Relaxed structures: P21/m Bi2In4S9(001) on Cmcm La3TaO7(001)

2 cells of Bi2In4S9(001) on 2 of La3TaO7(001), with [010] along [010]; the film is strained by +0.4% and −4.1% in the plane and +2.1% along its normal. The learned potential PET-MAD placed the film on the substrate, for up to three pairs of terminations. DFT then relaxed up to 6 Å on each side of the interface, with the rest of the substrate held and the rest of the film rigid, and the same atoms of each slab alone.

The interface (16 Bi, 32 In, 30 La, 70 O, 72 S and 10 Ta atoms), relaxed in r2SCAN+rVV10:
230
Lattice="-4.2081 6.2433 0 -9.2628 -6.2433 0 0 0 64" pbc="T T F"
O -7.96 -5.176 6.539
O -8.208 -0.805 6.542
O -1.473 -0.805 6.542
O -5.433 1.067 6.539
O -8.528 2.657 6.508
O -1.793 2.657 6.508
La -8.605 -3.038 6.59
La -9.952 0.588 6.582
La -3.217 0.588 6.582
La -6.077 3.206 6.59
O -6.591 -2.692 8.073
O -11.026 -1.144 8.071
O -4.291 -1.144 8.071
O -4.063 3.551 8.073
Ta -4.654 -3.089 8.34
La -13.363 -0.158 8.275
La -6.628 -0.158 8.275
Ta -2.127 3.154 8.34
O -9.451 -3.385 8.711
O -9.322 1.249 8.706
O -2.587 1.249 8.706
O -6.924 2.858 8.711
La -7.554 -3.319 10.323
O -4.929 -2.681 10.313
O -7.805 -0.982 10.277
La -10.088 -0.487 10.324
La -3.353 -0.487 10.324
O -12.157 0.623 10.282
O -5.421 0.623 10.282
La -5.027 2.925 10.323
O -2.401 3.562 10.313
O -5.278 5.261 10.277
O -9.432 -3.503 11.961
O -9.212 1.186 11.961
O -2.477 1.186 11.961
O -6.905 2.741 11.961
Ta -4.631 -3.122 12.227
La -6.736 0 12.227
La 0 0 12.227
Ta -2.104 3.122 12.227
O -6.566 -2.741 12.494
O -10.994 -1.186 12.494
O -4.259 -1.185 12.494
O -4.039 3.503 12.494
O -8.168 -5.273 14.165
La -8.424 -2.955 14.165
O -8.046 -0.651 14.165
O -1.31 -0.651 14.165
La -10.098 0.456 14.165
La -3.362 0.456 14.165
O -5.641 0.97 14.165
O -8.567 2.717 14.165
O -1.831 2.717 14.165
La -5.897 3.288 14.165
O -6.566 -2.741 15.835
O -10.994 -1.186 15.835
O -4.259 -1.185 15.835
O -4.039 3.503 15.835
Ta -4.631 -3.122 16.102
La -6.736 0 16.102
La 0 0 16.102
Ta -2.104 3.122 16.102
O -9.432 -3.503 16.369
O -9.212 1.186 16.369
O -2.477 1.186 16.369
O -6.905 2.741 16.369
La -7.574 -3.288 18.039
O -4.904 -2.717 18.039
O -7.83 -0.97 18.039
La -10.108 -0.456 18.039
La -3.373 -0.456 18.039
O -12.161 0.651 18.039
O -5.425 0.651 18.039
La -5.047 2.955 18.039
O -2.377 3.527 18.039
O -5.303 5.273 18.039
O -9.422 -3.455 19.703
O -9.269 1.176 19.677
O -6.9 2.688 19.753
O -2.406 1.206 19.86
Ta -11.362 -3.087 19.964
La -6.716 -0.03 19.963
La -0.012 -0.007 19.988
Ta -8.83 3.09 19.973
O -11.122 -1.105 20.149
O -6.549 -2.704 20.221
O -4.225 -1.222 20.252
O -4.027 3.423 20.275
O -10.888 -3.083 21.932
La -8.293 -3.017 21.919
O -8.05 -0.68 21.863
O -1.334 -0.734 21.885
La -10.148 0.321 21.907
O -8.651 2.555 21.886
O -8.235 -5.356 22.017
O -5.649 0.882 21.96
La -5.945 3.232 22.023
La -3.346 0.431 22.07
O -3.929 -1.474 23.369
O -3.889 3.537 23.465
O -6.498 -2.592 23.637
Ta -11.272 -2.997 23.791
La -6.816 0.007 23.768
Ta -8.879 3.09 23.784
O -1.946 1.369 23.923
La -4.311 5.955 23.857
O -11.241 -0.929 24.021
O -9.21 1.053 23.981
O -9.303 -2.82 24.072
O -6.974 2.409 24.13
S -4.485 1.233 25.581
Bi -10.25 0.081 25.863
Bi -8.098 -2.943 26.031
S -4.949 -3.057 26.299
In -6.518 2.466 26.347
S -5.867 4.826 26.368
S -8.616 -5.486 26.499
S -10.679 -2.501 26.668
S -7.441 -0.138 26.697
In -3.953 -0.743 26.837
S -7.872 -2.979 28.802
S -10.12 0.373 28.779
S -6.949 2.443 29.113
In -8.512 -5.577 29.158
S -4.706 -0.83 29.241
In -10.63 -2.462 29.255
Bi -7.29 -0.147 29.309
S -1.748 1.25 29.27
S -3.84 4.377 29.28
Bi -5.305 -3.458 29.96
In -2.753 0.591 31.392
In -4.856 3.713 31.392
S -7.622 -4.95 31.49
S -9.726 -1.828 31.49
S -2.832 -1.732 32.182
S -4.936 1.389 32.182
S -6.494 -1.885 33.046
S -8.598 1.237 33.046
In -8.686 -3.398 33.158
In -10.79 -0.276 33.158
S -1.565 1.427 33.512
S -3.67 4.548 33.512
In -1.739 -0.982 34.566
In -3.843 2.14 34.566
Bi -5.196 -3.265 34.886
Bi -7.3 -0.144 34.886
S -7.384 -4.792 35.052
S -9.488 -1.671 35.052
S -4.091 -0.313 35.437
S -6.195 2.809 35.437
S -0.772 -0.296 36.878
S -2.876 2.826 36.878
S -6.736 -2.054 37.262
S -8.84 1.068 37.262
Bi -8.928 -3.577 37.442
Bi -11.032 -0.455 37.442
In -3.128 0.372 37.747
In -5.232 3.493 37.747
S -3.303 -2.031 38.802
S -5.407 1.091 38.802
In -5.442 -3.456 39.155
In -7.546 -0.335 39.155
S -7.636 -4.964 39.285
S -9.74 -1.842 39.285
S -2.036 1.121 40.131
S -4.14 4.243 40.131
S -6.51 -1.906 40.824
S -8.614 1.215 40.824
In -2.114 -1.202 40.925
In -4.218 1.92 40.925
Bi -9.011 -3.615 42.736
Bi -11.115 -0.494 42.736
S -3.104 -1.899 43.05
S -5.208 1.222 43.05
In -5.576 -1.3 43.094
S -0.234 0.033 43.102
In -7.681 1.822 43.094
S -2.338 3.155 43.102
S -6.153 -3.94 43.506
S -8.257 -0.818 43.506
S -8.997 -3.599 45.349
S -11.101 -0.477 45.349
S -5.651 -1.331 45.747
S -7.755 1.79 45.747
In -0.305 0 45.757
S -2.778 0.603 45.8
In -2.409 3.122 45.757
S -4.882 3.724 45.8
Bi -6.136 -3.928 46.118
Bi -8.24 -0.806 46.118
In -3.765 -0.091 47.928
In -5.869 3.031 47.928
S -8.634 -5.632 48.026
S -10.738 -2.51 48.026
S -3.844 -2.415 48.718
S -5.948 0.707 48.718
S -7.507 -2.567 49.582
S -9.611 0.555 49.582
In -9.698 -4.08 49.694
In -11.802 -0.959 49.694
S -2.578 0.744 50.048
S -4.682 3.866 50.048
In -2.751 -1.664 51.103
In -4.855 1.458 51.103
Bi -6.208 -3.948 51.423
Bi -8.312 -0.826 51.423
S -8.396 -5.475 51.588
S -10.501 -2.353 51.588
S -5.103 -0.995 51.973
S -7.207 2.126 51.973
S -1.763 -1.119 53.551
S -3.867 2.002 53.551
S -7.878 -2.731 53.838
S -9.982 0.391 53.838
Bi -10.013 -4.188 53.976
Bi -12.117 -1.067 53.976
In -4.12 -0.467 54.321
In -6.224 2.655 54.321
S -4.53 -2.925 54.786
S -6.634 0.197 54.786
In -6.762 -3.926 55.828
In -8.866 -0.805 55.828
S -8.741 -5.584 55.86
S -10.845 -2.462 55.86
S -3.525 -0.545 57.224
In -5.868 0.101 57.178
S -5.629 2.577 57.224
In -7.972 3.222 57.178
S -7.361 -1.9 57.553
S -9.465 1.222 57.553

The strained slab of P21/m Bi2In4S9(001) alone (16 Bi, 32 In and 72 S atoms), relaxed in r2SCAN+rVV10:
120
Lattice="-4.2081 6.2433 0 -9.2628 -6.2433 0 0 0 44.8" pbc="T T F"
S -3.979 1.36 6.532
S -6.085 4.481 6.53
Bi -8.026 -2.989 6.988
Bi -10.13 0.133 6.988
S -8.544 -5.544 7.251
S -10.648 -2.422 7.251
In -3.904 -0.849 7.433
In -6.008 2.273 7.433
S -5.146 -3.184 7.531
S -7.25 -0.063 7.53
S -7.986 -2.902 9.524
S -10.091 0.22 9.524
In -8.559 -5.608 9.885
In -10.663 -2.486 9.885
S -4.556 -0.66 9.921
S -1.759 1.239 9.923
S -6.66 2.462 9.921
S -3.864 4.36 9.923
Bi -5.068 -3.258 10.132
Bi -7.172 -0.136 10.132
In -2.751 0.575 12.055
In -4.855 3.697 12.055
S -7.621 -4.966 12.153
S -9.725 -1.844 12.153
S -2.831 -1.749 12.845
S -4.935 1.373 12.845
S -6.493 -1.901 13.71
S -8.597 1.22 13.71
In -8.685 -3.415 13.822
In -10.789 -0.293 13.822
S -1.564 1.41 14.176
S -3.668 4.532 14.176
In -1.738 -0.998 15.23
In -3.842 2.124 15.23
Bi -5.195 -3.282 15.55
Bi -7.299 -0.16 15.55
S -7.383 -4.809 15.715
S -9.487 -1.687 15.715
S -4.09 -0.329 16.101
S -6.194 2.792 16.101
S -0.771 -0.312 17.542
S -2.875 2.809 17.542
S -6.735 -2.07 17.925
S -8.839 1.051 17.925
Bi -8.927 -3.593 18.106
Bi -11.031 -0.472 18.106
In -3.127 0.355 18.411
In -5.231 3.477 18.411
S -3.302 -2.048 19.465
S -5.406 1.074 19.465
In -5.441 -3.473 19.818
In -7.545 -0.351 19.818
S -7.635 -4.98 19.948
S -9.739 -1.859 19.948
S -2.035 1.105 20.794
S -4.139 4.227 20.794
S -6.509 -1.923 21.488
S -8.613 1.199 21.488
In -2.113 -1.219 21.589
In -4.217 1.903 21.589
Bi -9.01 -3.632 23.399
Bi -11.114 -0.51 23.399
S -3.103 -1.916 23.713
S -5.207 1.206 23.713
In -5.575 -1.316 23.758
S -0.233 0.016 23.766
In -7.679 1.805 23.758
S -2.337 3.138 23.766
S -6.152 -3.956 24.17
S -8.256 -0.834 24.17
S -8.996 -3.615 26.012
S -11.1 -0.494 26.012
S -5.65 -1.348 26.41
In -0.304 -0.016 26.42
S -7.754 1.774 26.41
In -2.408 3.106 26.42
S -2.777 0.586 26.463
S -4.881 3.708 26.463
Bi -6.135 -3.945 26.781
Bi -8.239 -0.823 26.781
In -3.764 -0.107 28.591
In -5.868 3.014 28.591
S -8.633 -5.648 28.689
S -10.737 -2.527 28.689
S -3.843 -2.431 29.382
S -5.947 0.691 29.382
S -7.505 -2.584 30.246
S -9.61 0.538 30.246
In -9.697 -4.097 30.358
In -11.801 -0.975 30.358
S -2.576 0.728 30.712
S -4.681 3.849 30.712
In -2.75 -1.68 31.766
In -4.854 1.441 31.766
Bi -6.207 -3.964 32.086
Bi -8.311 -0.842 32.086
S -8.395 -5.491 32.252
S -10.499 -2.369 32.252
S -5.102 -1.012 32.637
S -7.206 2.11 32.637
S -1.762 -1.136 34.215
S -3.866 1.986 34.215
S -7.877 -2.747 34.502
S -9.981 0.374 34.502
Bi -10.012 -4.205 34.64
Bi -12.116 -1.083 34.64
In -4.119 -0.484 34.984
In -6.223 2.638 34.984
S -4.529 -2.941 35.449
S -6.633 0.181 35.449
S -8.74 -5.601 36.524
In -6.761 -3.943 36.492
S -10.844 -2.479 36.524
In -8.865 -0.821 36.492
In -5.867 0.084 37.841
In -7.971 3.206 37.841
S -3.524 -0.561 37.887
S -5.628 2.56 37.887
S -7.36 -1.917 38.216
S -9.464 1.205 38.216

The interface (16 Bi, 32 In, 30 La, 70 O, 72 S and 10 Ta atoms), relaxed in r2SCAN+rVV10:
230
Lattice="-4.2081 6.2433 0 -9.2628 -6.2433 0 0 0 64.8" pbc="T T F"
O -9.532 -3.408 6.734
O -9.265 1.31 6.723
O -2.53 1.31 6.723
O -7.004 2.835 6.734
La -13.352 -0.172 7.025
La -6.617 -0.172 7.025
Ta -8.837 3.112 7.136
Ta -2.101 3.112 7.136
O -6.568 -2.549 7.151
O -11.167 -1.118 7.158
O -4.432 -1.118 7.158
O -4.041 3.694 7.151
La -8.291 -3.019 8.747
La -10.086 0.312 8.746
La -3.351 0.312 8.746
La -5.764 3.225 8.747
O -8.174 -5.349 8.824
O -7.965 -0.669 8.818
O -1.229 -0.669 8.818
O -5.647 0.894 8.824
O -8.587 2.718 8.943
O -1.851 2.718 8.943
O -6.55 -2.727 10.589
O -11.006 -1.199 10.584
O -4.271 -1.199 10.584
O -4.023 3.517 10.589
La -6.71 -0.038 10.834
La -4.183 6.205 10.834
Ta -8.818 3.091 10.888
Ta -2.082 3.091 10.888
O -9.42 -3.518 11.086
O -9.203 1.169 11.092
O -2.468 1.169 11.092
O -6.893 2.725 11.086
La -7.574 -3.288 12.774
O -4.904 -2.717 12.774
O -7.83 -0.97 12.774
La -10.108 -0.456 12.774
La -3.373 -0.456 12.774
O -12.161 0.651 12.774
O -5.425 0.651 12.774
La -5.047 2.955 12.774
O -2.377 3.527 12.774
O -5.303 5.273 12.774
O -9.432 -3.503 14.444
O -9.212 1.186 14.444
O -2.477 1.186 14.444
O -6.905 2.741 14.444
Ta -4.631 -3.122 14.711
La -6.736 0 14.711
La 0 0 14.711
Ta -2.104 3.122 14.711
O -6.566 -2.741 14.978
O -10.994 -1.186 14.978
O -4.259 -1.185 14.978
O -4.039 3.503 14.978
O -8.168 -5.273 16.648
La -8.424 -2.955 16.648
O -8.046 -0.651 16.648
O -1.31 -0.651 16.648
La -10.098 0.456 16.648
La -3.362 0.456 16.648
O -5.641 0.97 16.648
O -8.567 2.717 16.648
O -1.831 2.717 16.648
La -5.897 3.288 16.648
O -6.566 -2.741 18.319
O -10.994 -1.186 18.319
O -4.259 -1.185 18.319
O -4.039 3.503 18.319
Ta -4.631 -3.122 18.586
La -6.736 0 18.586
La 0 0 18.586
Ta -2.104 3.122 18.586
O -9.432 -3.503 18.852
O -9.212 1.186 18.852
O -2.477 1.186 18.852
O -6.905 2.741 18.852
La -7.538 -3.341 20.482
O -11.615 -2.699 20.54
O -4.962 -2.656 20.486
O -7.813 -0.999 20.53
La -10.083 -0.499 20.494
La -3.401 -0.493 20.512
O -5.45 0.672 20.547
O -5.324 5.291 20.494
O -12.15 0.584 20.557
La -5.025 2.971 20.562
O -9.429 -3.663 22.102
O -9.305 1.277 22.051
O -6.946 3.129 22.105
O -2.559 1.204 22.18
La -0.135 0.079 22.427
Ta -4.639 -3.064 22.463
La -6.649 -0.095 22.488
Ta -2.133 3.128 22.514
O -6.637 -2.654 22.721
O -4.397 -1.091 22.773
O -3.947 3.73 22.757
O -10.541 -1.343 22.87
O -5.49 1.319 23.926
La -8.535 -2.918 24.124
La -9.986 0.61 24.222
O -8.57 2.587 24.25
O -8.064 -5.229 24.263
La -3.436 0.565 24.377
O -1.777 2.567 24.369
O -1.358 -0.598 24.486
La -6.213 3.303 24.502
O -8.065 -0.664 24.637
Bi -9.372 -6.02 26.23
S -5.003 -1.244 26.374
Bi -11.132 -2.669 26.714
In -7.38 -0.464 26.707
S -4.456 3.95 26.97
S -6.876 1.911 27.079
S -8.122 -2.929 27.192
S -10.189 0.395 27.219
S -2.49 1.092 27.159
In -9.104 2.821 27.408
S -8.951 -5.778 29.117
S -10.985 -2.513 29.309
S -7.648 -0.393 29.681
S -5.504 -3.393 29.838
S -2.604 -1.49 29.806
In -4.315 4.229 29.842
Bi -8.132 -2.932 29.868
Bi -10.187 0.199 29.902
In -2.14 1.024 29.859
S -4.614 1.683 29.867
In -3.512 -2.083 31.982
In -5.617 1.039 31.982
S -1.223 1.741 32.08
S -3.327 4.863 32.08
S -5.696 -1.285 32.772
S -7.8 1.837 32.772
S -7.254 -4.559 33.636
S -9.358 -1.437 33.636
In -0.183 0.171 33.748
In -2.287 3.293 33.748
S -2.325 -1.248 34.102
S -4.429 1.874 34.102
In -4.603 -0.534 35.156
In -6.707 2.588 35.156
Bi -8.06 -2.818 35.476
Bi -10.164 0.304 35.476
S -10.248 -4.345 35.642
S -12.352 -1.223 35.642
S -4.851 -2.987 36.027
S -6.955 0.135 36.027
S -3.636 0.152 37.468
S -5.74 3.273 37.468
S -7.496 -4.728 37.852
S -9.6 -1.606 37.852
Bi -0.425 -0.008 38.032
Bi -2.53 3.114 38.032
In -3.888 -2.303 38.337
In -5.992 0.819 38.337
S -6.167 -1.583 39.392
S -8.271 1.538 39.392
In -8.306 -3.009 39.745
In -10.41 0.113 39.745
S -1.238 1.727 39.875
S -3.341 4.849 39.875
S -2.796 -1.553 40.721
S -4.9 1.569 40.721
S -7.27 -4.58 41.414
S -9.374 -1.459 41.414
In -4.978 -0.754 41.515
In -7.082 2.367 41.515
Bi -0.508 -0.046 43.325
Bi -2.612 3.076 43.325
S -5.968 -1.452 43.64
S -8.072 1.67 43.64
In -6.336 -3.974 43.684
In -8.44 -0.852 43.684
S -3.098 0.481 43.692
S -5.202 3.602 43.692
S -9.017 -3.492 44.096
S -11.121 -0.37 44.096
S -0.494 -0.03 45.939
S -2.598 3.092 45.939
S -6.411 -4.005 46.337
S -8.515 -0.884 46.337
In -3.169 0.448 46.347
In -5.273 3.57 46.347
S -3.538 -2.071 46.39
S -5.642 1.05 46.39
Bi -9 -3.48 46.708
Bi -11.104 -0.359 46.708
In -4.525 -2.765 48.518
In -6.629 0.357 48.518
S -2.236 1.059 48.616
S -4.34 4.181 48.616
S -6.708 -1.967 49.308
S -8.812 1.155 49.308
S -8.267 -5.241 50.172
S -10.37 -2.119 50.172
In -1.196 -0.511 50.284
In -3.3 2.611 50.284
S -3.337 -1.93 50.638
S -5.442 1.192 50.638
In -5.615 -1.216 51.692
In -7.719 1.905 51.692
Bi -9.072 -3.5 52.013
Bi -11.176 -0.378 52.013
S -1.998 1.216 52.178
S -4.102 4.338 52.178
S -5.863 -3.669 52.563
S -7.967 -0.548 52.563
S -4.627 -0.672 54.141
S -6.731 2.45 54.141
S -8.638 -5.405 54.428
S -10.742 -2.283 54.428
Bi -1.51 -0.619 54.566
Bi -3.614 2.503 54.566
In -4.88 -3.141 54.91
In -6.984 -0.02 54.91
S -7.394 -2.477 55.376
S -9.498 0.645 55.376
In -9.626 -3.479 56.418
In -11.73 -0.357 56.418
S -2.342 1.107 56.45
S -4.446 4.228 56.45
In -6.628 -2.573 57.767
S -6.389 -0.097 57.814
In -8.732 0.548 57.767
S -8.493 3.024 57.814
S -8.121 -4.574 58.142
S -10.225 -1.453 58.142

The interface (16 Bi, 32 In, 30 La, 70 O, 72 S and 10 Ta atoms), relaxed in r2SCAN+rVV10:
230
Lattice="-4.2081 6.2433 0 -9.2628 -6.2433 0 0 0 64.8" pbc="T T F"
O -7.96 -5.176 6.714
O -8.208 -0.805 6.717
O -1.473 -0.805 6.717
O -5.433 1.067 6.714
O -8.528 2.657 6.683
O -1.793 2.657 6.683
La -8.605 -3.038 6.766
La -9.952 0.588 6.757
La -3.217 0.588 6.757
La -6.077 3.206 6.766
O -6.591 -2.692 8.248
O -11.026 -1.144 8.246
O -4.291 -1.144 8.246
O -4.063 3.551 8.248
Ta -4.654 -3.089 8.515
La -13.363 -0.158 8.451
La -6.628 -0.158 8.451
Ta -2.127 3.154 8.515
O -9.451 -3.385 8.886
O -9.322 1.249 8.882
O -2.587 1.249 8.882
O -6.924 2.858 8.886
La -7.554 -3.319 10.498
O -4.929 -2.681 10.489
O -7.805 -0.982 10.452
La -10.088 -0.487 10.499
La -3.353 -0.487 10.499
O -12.157 0.623 10.457
O -5.421 0.623 10.457
La -5.027 2.925 10.498
O -2.401 3.562 10.489
O -5.278 5.261 10.452
O -9.432 -3.503 12.136
O -9.212 1.186 12.136
O -2.477 1.186 12.136
O -6.905 2.741 12.136
Ta -4.631 -3.122 12.403
La -6.736 0 12.403
La 0 0 12.403
Ta -2.104 3.122 12.403
O -6.566 -2.741 12.669
O -10.994 -1.186 12.669
O -4.259 -1.185 12.669
O -4.039 3.503 12.669
O -8.168 -5.273 14.34
La -8.424 -2.955 14.34
O -8.046 -0.651 14.34
O -1.31 -0.651 14.34
La -10.098 0.456 14.34
La -3.362 0.456 14.34
O -5.641 0.97 14.34
O -8.567 2.717 14.34
O -1.831 2.717 14.34
La -5.897 3.288 14.34
O -6.566 -2.741 16.011
O -10.994 -1.186 16.011
O -4.259 -1.185 16.011
O -4.039 3.503 16.011
Ta -4.631 -3.122 16.277
La -6.736 0 16.277
La 0 0 16.277
Ta -2.104 3.122 16.277
O -9.432 -3.503 16.544
O -9.212 1.186 16.544
O -2.477 1.186 16.544
O -6.905 2.741 16.544
La -7.574 -3.288 18.215
O -4.904 -2.717 18.215
O -7.83 -0.97 18.215
La -10.108 -0.456 18.215
La -3.373 -0.456 18.215
O -12.161 0.651 18.215
O -5.425 0.651 18.215
La -5.047 2.955 18.215
O -2.377 3.527 18.215
O -5.303 5.273 18.215
O -9.158 1.163 19.815
O -2.533 1.19 19.905
O -6.878 2.744 19.884
O -9.481 -3.537 20.009
La -6.72 0.06 20.106
Ta -8.8 3.11 20.143
La -0.026 0.013 20.152
Ta -2.174 3.122 20.164
O -6.546 -2.845 20.44
O -10.989 -1.208 20.416
O -4.255 -1.206 20.433
O -4.079 3.611 20.386
O -8.032 -0.695 21.973
La -10.064 0.45 22.007
O -8.507 2.6 22.042
O -8.115 -5.254 22.1
La -8.354 -2.969 22.132
O -5.617 0.978 22.069
O -2.171 2.693 22.147
O -1.197 -0.526 22.195
La -3.368 0.389 22.201
La -5.902 3.365 22.245
O -3.735 -1.519 23.59
O -11.115 -1.186 23.59
O -6.367 -2.608 23.763
La -6.886 0.08 23.848
Ta -11.385 -3.029 24.012
La -13.21 -0.019 23.988
Ta -8.793 3.036 23.97
O -9.062 1.086 24.098
O -4.245 3.875 24.056
O -9.642 -3.663 24.151
O -6.755 2.398 24.274
O -3.123 1.561 24.541
Bi -4.741 2.641 25.922
S -11.815 -2.173 26.538
S -8.669 3.094 26.522
Bi -2.788 -0.474 26.678
S -6.441 -0.179 26.65
S -9.78 -5.34 26.794
In -8.54 0.728 27.54
In -6.58 -2.533 27.612
S -10.934 1.132 28.335
S -3.808 1.159 28.338
S -5.857 4.098 28.274
S -8.897 -1.918 28.37
In -10.965 -3.616 28.529
In -3.901 5.699 28.71
S -5.514 -1.957 29.891
S -7.594 1.206 29.89
S -9.936 -5.095 30.345
S -12.017 -2.047 30.314
In -7.764 -1.173 30.543
In -9.871 1.914 30.535
Bi -3.298 -0.512 32.314
Bi -5.403 2.609 32.314
S -8.754 -1.924 32.628
S -10.858 1.198 32.628
In -9.126 -4.441 32.672
In -11.23 -1.319 32.672
S -5.886 0.011 32.68
S -7.99 3.133 32.68
S -2.526 2.259 33.084
S -4.63 5.381 33.084
S -3.278 -0.505 34.927
S -5.382 2.617 34.927
S -9.184 -4.498 35.325
S -11.288 -1.377 35.325
In -5.943 -0.043 35.335
In -8.047 3.079 35.335
S -6.313 -2.561 35.378
S -8.417 0.561 35.378
Bi -2.51 2.27 35.696
Bi -4.614 5.391 35.696
In -7.326 -3.215 37.506
In -9.43 -0.093 37.506
S -5.026 0.594 37.604
S -7.13 3.715 37.604
S -9.509 -2.417 38.296
S -11.614 0.705 38.296
S -1.762 0.489 39.16
S -3.866 3.611 39.16
In -3.987 -0.975 39.273
In -6.091 2.147 39.273
S -6.106 -2.428 39.627
S -8.21 0.694 39.627
In -8.403 -1.685 40.681
In -10.507 1.437 40.681
Bi -2.555 2.211 41.001
Bi -4.659 5.332 41.001
S -4.791 0.755 41.166
S -6.895 3.877 41.166
S -8.666 -4.116 41.551
S -10.77 -0.994 41.551
S -7.405 -1.046 42.993
S -9.509 2.075 42.993
S -2.01 0.328 43.376
S -4.114 3.45 43.376
Bi -4.244 -1.132 43.556
Bi -6.348 1.989 43.556
In -7.67 -3.481 43.861
In -9.774 -0.359 43.861
S -9.963 -2.742 44.916
S -12.067 0.38 44.916
In -2.824 2.054 45.269
In -4.928 5.176 45.269
S -5.045 0.586 45.399
S -7.149 3.707 45.399
S -6.566 -2.75 46.245
S -8.67 0.372 46.245
S -1.788 0.483 46.938
S -3.892 3.604 46.938
In -8.748 -1.95 47.04
In -10.853 1.171 47.04
Bi -4.311 -1.195 48.85
Bi -6.415 1.927 48.85
S -9.766 -2.606 49.164
S -6.899 -0.671 49.217
S -11.87 0.516 49.164
In -0.875 1.12 49.209
S -9.003 2.45 49.217
In -2.98 4.242 49.209
S -3.539 1.577 49.621
S -5.643 4.698 49.621
S -4.29 -1.187 51.463
S -6.394 1.934 51.463
S -7.325 -3.243 51.914
In -6.955 -0.725 51.871
S -9.429 -0.121 51.914
S -0.933 1.063 51.861
In -9.059 2.397 51.871
S -3.037 4.184 51.861
Bi -3.522 1.587 52.232
Bi -5.626 4.709 52.232
In -7.753 -3.527 54.355
S -6.79 -0.611 54.428
In -9.857 -0.405 54.355
S -8.894 2.511 54.428
S -10.17 -2.888 54.729
S -12.274 0.234 54.729
S -2.96 -0.291 54.905
S -5.064 2.831 54.905
In -5.008 -1.675 56.03
In -7.112 1.447 56.03
Bi -3.344 1.72 56.601
Bi -5.448 4.842 56.601
S -7.129 -3.111 56.893
S -9.233 0.011 56.893
In -9.68 -2.563 57.209
In -11.784 0.559 57.209
S -5.351 0.366 57.609
S -7.455 3.488 57.609
S -9.862 -4.955 58.099
S -11.966 -1.834 58.099

The strained slab of P21/m Bi2In4S9(001) alone (16 Bi, 32 In and 72 S atoms), relaxed in r2SCAN+rVV10:
120
Lattice="-4.2081 6.2433 0 -9.2628 -6.2433 0 0 0 44.8" pbc="T T F"
S -6.247 -0.218 6.582
S -8.351 2.904 6.581
S -1.506 0.706 7.051
S -3.61 3.828 7.051
In -6.434 -2.613 7.453
In -8.538 0.509 7.453
S -8.981 -2.06 7.783
S -11.085 1.062 7.783
Bi -3.515 -0.647 8.068
Bi -5.619 2.474 8.068
In -11.103 -3.492 8.629
In -13.207 -0.371 8.629
S -3.901 1.362 9.761
S -6.005 4.484 9.761
S -5.931 -2.273 9.936
S -8.035 0.848 9.936
S -9.33 -4.566 10.233
S -11.434 -1.444 10.233
In -8.351 -1.634 10.32
In -10.455 1.487 10.32
Bi -3.337 -0.518 12.438
Bi -5.441 2.604 12.438
In -9.165 -4.447 12.797
S -8.793 -1.929 12.753
In -11.269 -1.325 12.797
S -5.925 0.005 12.805
S -10.897 1.192 12.753
S -8.029 3.127 12.805
S -2.565 2.253 13.209
S -4.669 5.375 13.209
S -3.317 -0.511 15.052
S -5.421 2.611 15.052
S -9.222 -4.504 15.45
S -11.326 -1.382 15.45
S -6.352 -2.566 15.503
In -5.982 -0.048 15.46
S -8.456 0.555 15.503
In -8.086 3.074 15.46
Bi -2.549 2.264 15.821
Bi -4.652 5.386 15.821
In -7.365 -3.221 17.631
In -9.469 -0.099 17.631
S -5.065 0.588 17.729
S -7.169 3.71 17.729
S -9.548 -2.422 18.421
S -11.652 0.699 18.421
S -1.801 0.483 19.285
S -3.905 3.605 19.285
In -4.026 -0.98 19.397
In -6.13 2.141 19.397
S -6.145 -2.434 19.751
S -8.249 0.688 19.751
In -8.442 -1.691 20.805
In -10.546 1.431 20.805
Bi -2.594 2.205 21.125
Bi -4.698 5.327 21.125
S -4.83 0.749 21.291
S -6.934 3.871 21.291
S -8.705 -4.122 21.676
S -10.809 -1 21.676
S -7.444 -1.052 23.117
S -9.548 2.07 23.117
S -2.049 0.323 23.501
S -4.153 3.444 23.501
Bi -4.283 -1.138 23.681
Bi -6.387 1.984 23.681
In -7.709 -3.486 23.986
In -9.813 -0.365 23.986
S -10.002 -2.747 25.041
S -12.106 0.375 25.041
In -2.863 2.049 25.394
In -4.967 5.17 25.394
S -5.084 0.58 25.524
S -7.188 3.702 25.524
S -6.604 -2.756 26.37
S -8.709 0.366 26.37
S -1.827 0.477 27.063
S -3.931 3.599 27.063
In -8.787 -1.956 27.164
In -10.892 1.166 27.164
Bi -4.35 -1.2 28.974
Bi -6.454 1.921 28.974
S -9.805 -2.612 29.289
S -6.937 -0.677 29.341
S -11.909 0.51 29.289
In -0.914 1.115 29.333
S -9.041 2.445 29.341
In -3.018 4.236 29.333
S -3.578 1.571 29.745
S -5.682 4.693 29.745
S -4.329 -1.193 31.588
S -6.433 1.929 31.588
S -7.364 -3.249 32.039
In -6.994 -0.73 31.996
S -9.468 -0.127 32.039
S -0.972 1.057 31.986
In -9.098 2.391 31.996
S -3.076 4.179 31.986
Bi -3.561 1.582 32.357
Bi -5.665 4.704 32.357
In -7.792 -3.533 34.479
In -9.896 -0.411 34.479
S -6.829 -0.616 34.553
S -8.933 2.505 34.553
S -10.209 -2.893 34.854
S -12.313 0.228 34.854
S -2.999 -0.296 35.03
S -5.103 2.825 35.03
In -5.047 -1.68 36.155
In -7.151 1.441 36.155
Bi -3.383 1.715 36.726
Bi -5.487 4.836 36.726
S -7.168 -3.116 37.018
S -9.272 0.005 37.018
In -9.719 -2.569 37.334
In -11.823 0.553 37.334
S -5.39 0.361 37.734
S -7.494 3.482 37.734
S -9.901 -4.961 38.224
S -12.005 -1.839 38.224
